Relaxed structures from a DFT study of interstitial C at the metastable form of the coincidence interface of Si-terminated NiSi2(111) with N-terminated TiN(111)

They can include metastable forms and reference structures, such as a clean host or a free molecule. Learned potentials proposed many of the starting structures, and made any amorphous part.

A slab (CN48Ni36Si72Ti36), relaxed in r2SCAN with the first 45 atoms held:
193
Lattice="9.52 3.2978 0 -7.616 6.5957 0 0 0 37.06" pbc="T T F"
Ti 0.23 1.734 12.432
Ti 2.212 3.739 12.417
Ti -0.53 4.455 12.404
Ti -3.425 4.989 12.533
Ti -6.394 5.539 12.548
Ti -2.58 2.3 12.554
Ti 7.956 2.834 12.62
Ti 5.018 3.283 12.619
Ti 4.136 5.991 12.556
Ti 1.374 6.605 12.563
Ti -1.523 7.114 12.591
Ti -4.482 7.619 12.559
N 1.815 2.122 13.595
N -0.968 2.896 13.588
N 1.079 4.915 13.586
N 6.617 3.94 13.657
N -1.768 5.422 13.721
N 0.097 7.712 13.653
N -2.883 8.163 13.653
N 0.018 0.171 13.757
N -3.869 3.402 13.806
N 3.673 4.339 13.753
N -4.79 5.954 13.805
N 2.978 7.175 13.816
Si -5.063 4.414 14.689
Si 0.92 1.249 14.901
Si -1.271 4.122 14.89
Si 2.285 4.577 14.89
Si 6.45 4.294 15.331
Si 0.495 7.688 15.328
Si -3.096 7.839 15.33
Ni -3.22 3.271 15.869
Ni -4.995 6.576 15.873
Ni 2.54 6.683 15.871
Ni 0.652 3.313 16.087
Ni 8.339 3.252 16.106
Ni 4.474 3.402 16.109
Ni -1.339 6.583 16.13
Si -1.232 2.18 16.622
Si 2.574 2.246 16.631
Si 0.606 5.511 16.635
Si 6.363 2.216 16.683
Si -3.17 5.428 16.709
Si 4.391 5.565 16.71
Si 2.633 8.836 16.715
C 7.239 2.515 5.97
N 6.779 3.64 6.214
N -0.036 7.944 6.218
N 1.927 2.217 6.489
N -0.946 2.715 6.517
N 3.849 4.42 6.512
N 0.95 5.011 6.488
N -1.867 5.515 6.508
N -4.735 6.043 6.503
N 5.732 6.558 6.501
N 2.847 7.192 6.532
N 0.027 0.011 6.571
N 4.819 1.671 6.641
Ti 0.662 3.329 7.305
Ti -2.194 3.849 7.341
Ti -5.041 4.401 7.339
Ti 2.555 5.521 7.347
Ti 1.64 0.576 7.352
Ti 3.481 2.772 7.36
Ti 5.383 4.973 7.361
Ti -0.322 6.028 7.354
Ti -3.176 6.586 7.366
Ti -1.153 1.147 7.479
Ti 1.705 8.285 7.479
Ti 6.205 2.157 7.795
N 0.321 1.662 8.798
N 2.238 3.854 8.804
N -0.617 4.444 8.769
N -3.478 4.952 8.838
N -6.336 5.5 8.838
N 6.978 5.481 8.808
N 4.157 6.035 8.812
N 1.277 6.641 8.811
N 7.924 2.764 8.863
N 5.076 3.311 8.874
N -1.559 7.143 8.87
N -4.436 7.682 8.853
Ti 1.895 2.194 9.989
Ti -0.951 2.794 9.996
Ti -3.797 3.307 10.038
Ti 3.832 4.393 10.026
Ti 0.981 4.976 9.991
Ti -1.896 5.533 10.015
Ti -4.758 6.036 10.038
Ti -0.003 0.005 10.07
Ti 6.67 3.885 10.13
Ti 2.891 7.145 10.052
Ti 0.06 7.725 10.126
Ti -2.868 8.226 10.128
N 0.647 3.312 11.177
N -2.219 3.885 11.238
N 2.569 5.495 11.248
N -1.303 1.142 11.279
N 3.501 2.706 11.285
N -5.064 4.404 11.291
N 5.382 4.952 11.306
N -0.264 6.091 11.266
N -3.157 6.587 11.309
N -6.031 7.143 11.253
N 1.611 8.27 11.313
N 6.356 2.215 11.359
Si -3.192 3.297 18.177
Si -5.031 6.576 18.18
Si 2.564 6.648 18.179
Si 0.655 3.31 18.302
Si 8.322 3.318 18.314
Si 4.427 3.358 18.316
Si -1.276 6.563 18.33
Ni -1.291 2.228 19.033
Ni 2.567 2.158 19.03
Ni 6.361 2.22 19.014
Ni 0.686 5.542 19.031
Ni -3.18 5.466 19.08
Ni 4.435 5.553 19.083
Ni 2.595 8.809 19.088
Si 0.64 1.121 19.798
Si -1.238 4.417 19.792
Si 2.551 4.389 19.778
Si 6.344 4.422 19.801
Si -3.148 7.683 19.804
Si 0.66 7.725 19.806
Si -5.064 4.415 19.865
Si -1.264 2.219 21.364
Si 2.569 2.175 21.357
Si 6.361 2.222 21.357
Si -3.169 5.493 21.384
Si 0.667 5.526 21.354
Si 4.452 5.528 21.387
Si 2.565 8.804 21.393
Ni 0.639 1.113 22.14
Ni -1.232 4.43 22.12
Ni 2.555 4.372 22.095
Ni 6.354 4.419 22.141
Ni -3.133 7.69 22.141
Ni 0.633 7.725 22.148
Ni -5.069 4.418 22.207
Si -3.14 3.327 22.913
Si 0.645 3.309 22.905
Si 4.461 3.294 22.91
Si 8.255 3.321 22.933
Si -5.055 6.629 22.939
Si 2.533 6.582 22.876
Si -1.246 6.608 22.965
Si 2.55 4.369 24.439
Si 0.647 1.107 24.496
Si -5.073 4.431 24.513
Si -1.251 4.428 24.473
Si 6.368 4.419 24.485
Si -3.13 7.703 24.496
Si 0.627 7.72 24.493
Ni 2.507 6.553 25.146
Ni -3.14 3.344 25.208
Ni 0.64 3.302 25.214
Ni 4.471 3.301 25.214
Ni 8.257 3.326 25.263
Ni -1.243 6.601 25.311
Ni -5.042 6.65 25.255
Si 4.449 5.524 25.923
Si 2.56 8.773 25.92
Si -1.286 2.213 26.057
Si 2.575 2.233 26.083
Si 6.376 2.224 26.091
Si -3.175 5.538 26.118
Si 0.641 5.487 26.097
Si 0.598 3.238 27.499
Si 2.477 6.529 27.532
Si -3.185 3.389 27.587
Si 4.5 3.362 27.598
Si -1.254 6.616 27.721
Si -5.115 6.744 27.742
Si 8.349 3.35 27.773
Ni 4.44 5.596 28.115
Ni 2.615 8.647 28.1
Ni -1.378 2.3 28.322
Ni 6.394 2.244 28.366
Ni 2.622 2.398 28.364
Ni 0.641 5.431 28.423
Ni -3.219 5.566 28.417
Ni 0.646 1.06 28.903
Si -1.355 4.45 29.137
Si -3.157 7.791 29.093
Si 6.258 4.494 29.157
Si 0.717 7.722 29.189
Si -5.068 4.395 29.327
Si 2.689 4.559 29.286
Si 0.672 3.122 29.96
Si 2.482 9.066 30.338
Si 4.503 5.549 30.546

A slab (CN48Ni36Si72Ti36), relaxed in r2SCAN with the first 45 atoms held:
193
Lattice="9.52 3.2978 0 -7.616 6.5957 0 0 0 37.06" pbc="T T F"
Ti 0.23 1.734 12.432
Ti 2.212 3.739 12.417
Ti -0.53 4.455 12.404
Ti -3.425 4.989 12.533
Ti -6.394 5.539 12.548
Ti -2.58 2.3 12.554
Ti 7.956 2.834 12.62
Ti 5.018 3.283 12.619
Ti 4.136 5.991 12.556
Ti 1.374 6.605 12.563
Ti -1.523 7.114 12.591
Ti -4.482 7.619 12.559
N 1.815 2.122 13.595
N -0.968 2.896 13.588
N 1.079 4.915 13.586
N 6.617 3.94 13.657
N -1.768 5.422 13.721
N 0.097 7.712 13.653
N -2.883 8.163 13.653
N 0.018 0.171 13.757
N -3.869 3.402 13.806
N 3.673 4.339 13.753
N -4.79 5.954 13.805
N 2.978 7.175 13.816
Si -5.063 4.414 14.689
Si 0.92 1.249 14.901
Si -1.271 4.122 14.89
Si 2.285 4.577 14.89
Si 6.45 4.294 15.331
Si 0.495 7.688 15.328
Si -3.096 7.839 15.33
Ni -3.22 3.271 15.869
Ni -4.995 6.576 15.873
Ni 2.54 6.683 15.871
Ni 0.652 3.313 16.087
Ni 8.339 3.252 16.106
Ni 4.474 3.402 16.109
Ni -1.339 6.583 16.13
Si -1.232 2.18 16.622
Si 2.574 2.246 16.631
Si 0.606 5.511 16.635
Si 6.363 2.216 16.683
Si -3.17 5.428 16.709
Si 4.391 5.565 16.71
Si 2.633 8.836 16.715
C 0.966 4.965 5.06
N 0.96 4.969 6.256
N 4.762 1.671 6.526
N 1.89 2.22 6.532
N -0.922 2.761 6.532
N -3.791 3.313 6.518
N 6.665 3.855 6.514
N 3.8 4.434 6.547
N -1.87 5.529 6.545
N -4.751 6.054 6.503
N 2.864 7.129 6.549
N 1.904 9.885 6.516
N -0.005 7.687 6.556
Ti -2.208 3.863 7.349
Ti -5.049 4.417 7.345
Ti 8.252 4.383 7.344
Ti -3.188 6.627 7.347
Ti -6.028 7.134 7.335
Ti 6.337 2.228 7.372
Ti 3.496 2.765 7.36
Ti 0.62 3.197 7.438
Ti 5.429 4.965 7.354
Ti 1.59 8.247 7.369
Ti 2.657 5.543 7.465
Ti -0.401 6.138 7.472
N 0.316 1.665 8.806
N 2.224 3.862 8.818
N -0.61 4.423 8.817
N 4.122 6.052 8.846
N 1.284 6.608 8.845
N -1.563 7.155 8.847
N -4.423 7.688 8.849
N 7.935 2.772 8.87
N 5.084 3.294 8.87
N -3.487 4.956 8.863
N -6.344 5.514 8.867
N 6.964 5.509 8.852
Ti 0.006 0.031 10.018
Ti 1.933 2.197 10.013
Ti -0.975 2.77 10.009
Ti 3.82 4.387 10.049
Ti 0.972 4.969 9.991
Ti -1.908 5.496 10.032
Ti -4.75 6.047 10.037
Ti 5.683 6.598 10.037
Ti 6.651 3.864 10.073
Ti 2.859 7.184 10.07
Ti 0.038 7.733 10.091
Ti -2.833 8.229 10.064
N 0.641 3.306 11.182
N -2.227 3.875 11.245
N 1.581 0.547 11.251
N 6.355 2.215 11.346
N 3.516 2.7 11.273
N -5.071 4.411 11.298
N 8.208 4.426 11.271
N 5.386 4.946 11.302
N 2.564 5.501 11.254
N -0.27 6.095 11.262
N -3.15 6.598 11.292
N 1.593 8.287 11.305
Si -3.192 3.298 18.177
Si -5.031 6.575 18.18
Si 2.565 6.648 18.179
Si 0.656 3.311 18.302
Si 8.324 3.318 18.314
Si 4.428 3.358 18.317
Si -1.275 6.564 18.331
Ni -1.289 2.228 19.032
Ni 2.567 2.158 19.029
Ni 6.362 2.22 19.014
Ni 0.687 5.542 19.03
Ni -3.179 5.466 19.08
Ni 4.436 5.552 19.083
Ni 2.596 8.808 19.089
Si 0.641 1.12 19.798
Si -1.237 4.418 19.792
Si 2.552 4.389 19.778
Si 6.346 4.423 19.801
Si -3.147 7.684 19.804
Si 0.661 7.725 19.805
Si -5.062 4.415 19.864
Si -1.262 2.219 21.363
Si 2.571 2.176 21.357
Si 6.362 2.222 21.357
Si -3.167 5.493 21.384
Si 0.669 5.526 21.354
Si 4.454 5.529 21.387
Si 2.566 8.804 21.394
Ni 0.641 1.114 22.14
Ni -1.23 4.43 22.12
Ni 2.557 4.372 22.095
Ni 6.357 4.419 22.141
Ni -3.131 7.69 22.14
Ni 0.635 7.725 22.147
Ni -5.067 4.418 22.206
Si -3.138 3.327 22.913
Si 0.647 3.309 22.905
Si 4.463 3.295 22.909
Si 8.258 3.321 22.933
Si -5.053 6.63 22.939
Si 2.535 6.582 22.875
Si -1.244 6.608 22.964
Si 2.553 4.369 24.439
Si 0.649 1.108 24.496
Si -5.071 4.431 24.513
Si -1.248 4.428 24.473
Si 6.371 4.419 24.485
Si -3.128 7.703 24.495
Si 0.629 7.721 24.492
Ni 2.51 6.553 25.145
Ni -3.138 3.344 25.208
Ni 0.642 3.302 25.214
Ni 4.473 3.301 25.213
Ni 8.26 3.326 25.263
Ni -1.241 6.602 25.31
Ni -5.04 6.65 25.254
Si 4.452 5.524 25.923
Si 2.563 8.774 25.92
Si -1.284 2.214 26.057
Si 2.577 2.234 26.082
Si 6.378 2.224 26.09
Si -3.173 5.538 26.117
Si 0.643 5.488 26.096
Si 0.6 3.24 27.499
Si 2.481 6.53 27.531
Si -3.183 3.39 27.586
Si 4.502 3.363 27.598
Si -1.25 6.617 27.72
Si -5.112 6.745 27.741
Si 8.352 3.351 27.773
Ni 4.443 5.597 28.115
Ni 2.618 8.647 28.1
Ni -1.376 2.301 28.322
Ni 6.397 2.245 28.365
Ni 2.625 2.399 28.363
Ni 0.644 5.432 28.423
Ni -3.216 5.567 28.415
Ni 0.649 1.06 28.904
Si -1.351 4.451 29.137
Si -3.154 7.792 29.092
Si 6.26 4.495 29.156
Si 0.72 7.723 29.188
Si -5.065 4.396 29.325
Si 2.692 4.56 29.286
Si 0.675 3.123 29.96
Si 2.485 9.066 30.338
Si 4.506 5.551 30.546

A slab (CN48Ni36Si72Ti36), relaxed in r2SCAN with the first 45 atoms held:
193
Lattice="9.52 3.2978 0 -7.616 6.5957 0 0 0 37.06" pbc="T T F"
Ti 0.23 1.734 12.432
Ti 2.212 3.739 12.417
Ti -0.53 4.455 12.404
Ti -3.425 4.989 12.533
Ti -6.394 5.539 12.548
Ti -2.58 2.3 12.554
Ti 7.956 2.834 12.62
Ti 5.018 3.283 12.619
Ti 4.136 5.991 12.556
Ti 1.374 6.605 12.563
Ti -1.523 7.114 12.591
Ti -4.482 7.619 12.559
N 1.815 2.122 13.595
N -0.968 2.896 13.588
N 1.079 4.915 13.586
N 6.617 3.94 13.657
N -1.768 5.422 13.721
N 0.097 7.712 13.653
N -2.883 8.163 13.653
N 0.018 0.171 13.757
N -3.869 3.402 13.806
N 3.673 4.339 13.753
N -4.79 5.954 13.805
N 2.978 7.175 13.816
Si -5.063 4.414 14.689
Si 0.92 1.249 14.901
Si -1.271 4.122 14.89
Si 2.285 4.577 14.89
Si 6.45 4.294 15.331
Si 0.495 7.688 15.328
Si -3.096 7.839 15.33
Ni -3.22 3.271 15.869
Ni -4.995 6.576 15.873
Ni 2.54 6.683 15.871
Ni 0.652 3.313 16.087
Ni 8.339 3.252 16.106
Ni 4.474 3.402 16.109
Ni -1.339 6.583 16.13
Si -1.232 2.18 16.622
Si 2.574 2.246 16.631
Si 0.606 5.511 16.635
Si 6.363 2.216 16.683
Si -3.17 5.428 16.709
Si 4.391 5.565 16.71
Si 2.633 8.836 16.715
C 1.276 6.622 6.199
N 1.016 5.277 6.395
N 2.567 7.068 6.401
N 0.239 7.517 6.412
N 1.907 2.256 6.479
N -0.93 2.805 6.48
N 6.69 3.82 6.503
N -4.796 6.03 6.495
N 5.665 6.609 6.495
N -2.804 8.24 6.504
N 3.805 4.425 6.572
N -1.886 5.523 6.569
N 1.902 9.886 6.573
Ti 0.657 3.385 7.233
Ti 1.591 0.614 7.344
Ti -1.249 1.16 7.347
Ti 3.534 2.741 7.349
Ti -2.259 3.854 7.34
Ti 4.388 7.688 7.273
Ti -1.225 8.778 7.302
Ti 5.437 4.928 7.357
Ti -3.219 6.596 7.35
Ti 2.66 5.42 7.621
Ti -0.459 6.024 7.616
Ti 1.614 8.404 7.637
N 0.317 1.686 8.789
N -2.55 2.214 8.812
N 7.923 2.763 8.846
N 5.104 3.279 8.823
N 2.219 3.851 8.799
N -0.619 4.414 8.802
N -3.51 4.953 8.819
N -6.339 5.504 8.844
N 4.13 6.071 8.837
N -1.566 7.171 8.843
N -4.431 7.693 8.811
N 1.287 6.63 8.931
Ti 1.923 2.231 9.977
Ti -0.955 2.784 9.977
Ti 3.846 4.387 10.047
Ti -1.949 5.499 10.035
Ti -4.773 6.045 10.031
Ti 5.673 6.588 10.029
Ti 0.012 0.051 10.055
Ti 6.671 3.853 10.06
Ti 0.971 4.981 10.053
Ti 2.862 7.173 10.114
Ti 0.033 7.723 10.135
Ti -2.835 8.225 10.058
N 0.639 3.301 11.183
N -2.229 3.872 11.241
N 1.587 0.56 11.254
N 6.348 2.22 11.347
N 3.513 2.697 11.271
N -5.064 4.412 11.3
N 8.204 4.436 11.272
N 5.396 4.944 11.306
N 2.575 5.491 11.264
N -0.284 6.092 11.275
N -3.16 6.6 11.294
N 1.592 8.294 11.317
Si -3.192 3.298 18.177
Si -5.031 6.576 18.179
Si 2.565 6.649 18.179
Si 0.656 3.311 18.301
Si 8.323 3.319 18.313
Si 4.427 3.359 18.316
Si -1.275 6.564 18.33
Ni -1.29 2.228 19.031
Ni 2.567 2.158 19.029
Ni 6.362 2.221 19.013
Ni 0.686 5.543 19.03
Ni -3.179 5.467 19.079
Ni 4.436 5.553 19.082
Ni 2.595 8.809 19.088
Si 0.64 1.121 19.797
Si -1.238 4.418 19.79
Si 2.551 4.39 19.777
Si 6.345 4.423 19.8
Si -3.148 7.684 19.803
Si 0.661 7.725 19.804
Si -5.063 4.416 19.863
Si -1.264 2.219 21.362
Si 2.569 2.177 21.356
Si 6.361 2.223 21.356
Si -3.168 5.494 21.383
Si 0.667 5.527 21.353
Si 4.453 5.529 21.386
Si 2.565 8.804 21.392
Ni 0.64 1.114 22.138
Ni -1.231 4.431 22.118
Ni 2.556 4.373 22.093
Ni 6.355 4.42 22.139
Ni -3.133 7.691 22.139
Ni 0.634 7.726 22.146
Ni -5.069 4.419 22.204
Si -3.14 3.328 22.911
Si 0.646 3.309 22.903
Si 4.462 3.295 22.907
Si 8.256 3.322 22.931
Si -5.055 6.63 22.937
Si 2.533 6.583 22.873
Si -1.245 6.608 22.962
Si 2.551 4.37 24.437
Si 0.648 1.108 24.494
Si -5.073 4.431 24.511
Si -1.25 4.428 24.471
Si 6.369 4.42 24.483
Si -3.129 7.703 24.494
Si 0.627 7.721 24.49
Ni 2.508 6.553 25.143
Ni -3.14 3.345 25.205
Ni 0.64 3.302 25.211
Ni 4.471 3.301 25.211
Ni 8.258 3.327 25.26
Ni -1.242 6.602 25.308
Ni -5.041 6.65 25.252
Si 4.45 5.524 25.92
Si 2.561 8.774 25.917
Si -1.286 2.214 26.054
Si 2.575 2.234 26.079
Si 6.377 2.225 26.087
Si -3.174 5.538 26.114
Si 0.641 5.488 26.094
Si 0.598 3.239 27.496
Si 2.478 6.53 27.529
Si -3.185 3.39 27.583
Si 4.5 3.363 27.595
Si -1.253 6.616 27.718
Si -5.114 6.745 27.739
Si 8.349 3.351 27.77
Ni 4.441 5.598 28.112
Ni 2.615 8.648 28.096
Ni -1.378 2.301 28.318
Ni 6.394 2.245 28.362
Ni 2.623 2.398 28.36
Ni 0.642 5.432 28.42
Ni -3.218 5.567 28.413
Ni 0.646 1.061 28.899
Si -1.354 4.451 29.134
Si -3.157 7.791 29.089
Si 6.258 4.495 29.153
Si 0.717 7.723 29.185
Si -5.067 4.396 29.323
Si 2.689 4.559 29.283
Si 0.672 3.123 29.956
Si 2.482 9.067 30.335
Si 4.504 5.551 30.543

A slab (CN48Ni36Si72Ti36), relaxed in r2SCAN with the first 45 atoms held:
193
Lattice="9.52 3.2978 0 -7.616 6.5957 0 0 0 37.06" pbc="T T F"
Ti 0.23 1.734 12.432
Ti 2.212 3.739 12.417
Ti -0.53 4.455 12.404
Ti -3.425 4.989 12.533
Ti -6.394 5.539 12.548
Ti -2.58 2.3 12.554
Ti 7.956 2.834 12.62
Ti 5.018 3.283 12.619
Ti 4.136 5.991 12.556
Ti 1.374 6.605 12.563
Ti -1.523 7.114 12.591
Ti -4.482 7.619 12.559
N 1.815 2.122 13.595
N -0.968 2.896 13.588
N 1.079 4.915 13.586
N 6.617 3.94 13.657
N -1.768 5.422 13.721
N 0.097 7.712 13.653
N -2.883 8.163 13.653
N 0.018 0.171 13.757
N -3.869 3.402 13.806
N 3.673 4.339 13.753
N -4.79 5.954 13.805
N 2.978 7.175 13.816
Si -5.063 4.414 14.689
Si 0.92 1.249 14.901
Si -1.271 4.122 14.89
Si 2.285 4.577 14.89
Si 6.45 4.294 15.331
Si 0.495 7.688 15.328
Si -3.096 7.839 15.33
Ni -3.22 3.271 15.869
Ni -4.995 6.576 15.873
Ni 2.54 6.683 15.871
Ni 0.652 3.313 16.087
Ni 8.339 3.252 16.106
Ni 4.474 3.402 16.109
Ni -1.339 6.583 16.13
Si -1.232 2.18 16.622
Si 2.574 2.246 16.631
Si 0.606 5.511 16.635
Si 6.363 2.216 16.683
Si -3.17 5.428 16.709
Si 4.391 5.565 16.71
Si 2.633 8.836 16.715
C -0.634 4.416 6.193
N -0.892 3.07 6.393
N 0.662 4.862 6.392
N -1.666 5.311 6.407
N -0.001 0.053 6.492
N 6.689 3.894 6.503
N 3.774 4.406 6.492
N -4.707 6.032 6.494
N 2.826 7.132 6.494
N -2.817 8.214 6.505
N 1.907 2.212 6.557
N -3.788 3.314 6.573
N 0.003 7.696 6.581
Ti -1.249 1.165 7.27
Ti 2.49 5.483 7.258
Ti -3.125 6.572 7.283
Ti -5.985 7.128 7.342
Ti 6.368 2.256 7.379
Ti 3.535 2.726 7.352
Ti 5.364 4.946 7.356
Ti 4.407 7.685 7.351
Ti 1.596 8.297 7.357
Ti 0.758 3.21 7.593
Ti -2.354 3.809 7.625
Ti -0.283 6.207 7.63
N 0.304 1.656 8.801
N -2.543 2.203 8.825
N 7.94 2.798 8.826
N 5.081 3.299 8.83
N 2.237 3.861 8.8
N -3.48 4.966 8.838
N -6.342 5.51 8.827
N 4.103 6.047 8.822
N 1.291 6.615 8.825
N -1.577 7.157 8.844
N -4.401 7.668 8.805
N -0.626 4.421 8.906
Ti 0.013 0.035 10.008
Ti 1.947 2.173 10.019
Ti 3.797 4.396 10.01
Ti -4.728 6.028 10.031
Ti 2.848 7.168 10.034
Ti -0.958 2.773 10.055
Ti 6.652 3.894 10.061
Ti 0.963 4.968 10.052
Ti -1.89 5.514 10.084
Ti 5.665 6.594 10.065
Ti 0.031 7.759 10.094
Ti -2.827 8.228 10.062
N 0.655 3.297 11.194
N 6.352 2.225 11.347
N 3.522 2.706 11.272
N -2.233 3.872 11.255
N -5.086 4.409 11.3
N 8.208 4.417 11.273
N 5.376 4.938 11.304
N 2.572 5.505 11.252
N -0.263 6.113 11.275
N -3.155 6.606 11.297
N -6.032 7.133 11.251
N 1.599 8.29 11.303
Si -3.193 3.298 18.177
Si -5.031 6.576 18.179
Si 2.565 6.649 18.179
Si 0.656 3.31 18.301
Si 8.323 3.318 18.314
Si 4.427 3.358 18.316
Si -1.276 6.563 18.33
Ni -1.29 2.228 19.032
Ni 2.567 2.158 19.028
Ni 6.362 2.22 19.013
Ni 0.687 5.542 19.029
Ni -3.18 5.466 19.079
Ni 4.435 5.552 19.083
Ni 2.595 8.809 19.088
Si 0.64 1.121 19.797
Si -1.238 4.418 19.791
Si 2.551 4.389 19.777
Si 6.345 4.423 19.8
Si -3.148 7.684 19.803
Si 0.661 7.725 19.805
Si -5.063 4.415 19.864
Si -1.263 2.219 21.363
Si 2.57 2.176 21.356
Si 6.362 2.222 21.356
Si -3.167 5.494 21.384
Si 0.669 5.527 21.352
Si 4.454 5.529 21.386
Si 2.566 8.804 21.393
Ni 0.641 1.114 22.139
Ni -1.23 4.431 22.119
Ni 2.557 4.373 22.094
Ni 6.356 4.419 22.14
Ni -3.132 7.691 22.139
Ni 0.635 7.725 22.146
Ni -5.067 4.419 22.205
Si -3.138 3.328 22.911
Si 0.647 3.309 22.904
Si 4.463 3.295 22.908
Si 8.257 3.321 22.932
Si -5.054 6.63 22.938
Si 2.535 6.582 22.873
Si -1.244 6.608 22.963
Si 2.553 4.37 24.437
Si 0.65 1.108 24.495
Si -5.07 4.431 24.512
Si -1.248 4.428 24.471
Si 6.371 4.419 24.483
Si -3.127 7.703 24.494
Si 0.629 7.721 24.491
Ni 2.51 6.553 25.143
Ni -3.137 3.345 25.206
Ni 0.642 3.303 25.213
Ni 4.473 3.301 25.212
Ni 8.26 3.327 25.261
Ni -1.24 6.602 25.309
Ni -5.039 6.651 25.253
Si 4.452 5.525 25.921
Si 2.563 8.774 25.918
Si -1.283 2.214 26.056
Si 2.578 2.234 26.081
Si 6.379 2.225 26.088
Si -3.172 5.538 26.115
Si 0.643 5.488 26.095
Si 0.601 3.239 27.497
Si 2.48 6.53 27.53
Si -3.182 3.391 27.584
Si 4.503 3.364 27.596
Si -1.25 6.617 27.719
Si -5.112 6.746 27.74
Si 8.352 3.351 27.771
Ni 4.443 5.599 28.113
Ni 2.618 8.648 28.097
Ni -1.375 2.301 28.32
Ni 6.397 2.246 28.363
Ni 2.626 2.399 28.361
Ni 0.644 5.432 28.422
Ni -3.216 5.567 28.414
Ni 0.65 1.061 28.901
Si -1.351 4.451 29.136
Si -3.154 7.792 29.09
Si 6.261 4.495 29.154
Si 0.72 7.724 29.187
Si -5.065 4.397 29.326
Si 2.693 4.56 29.284
Si 0.675 3.124 29.957
Si 2.486 9.067 30.336
Si 4.507 5.551 30.543
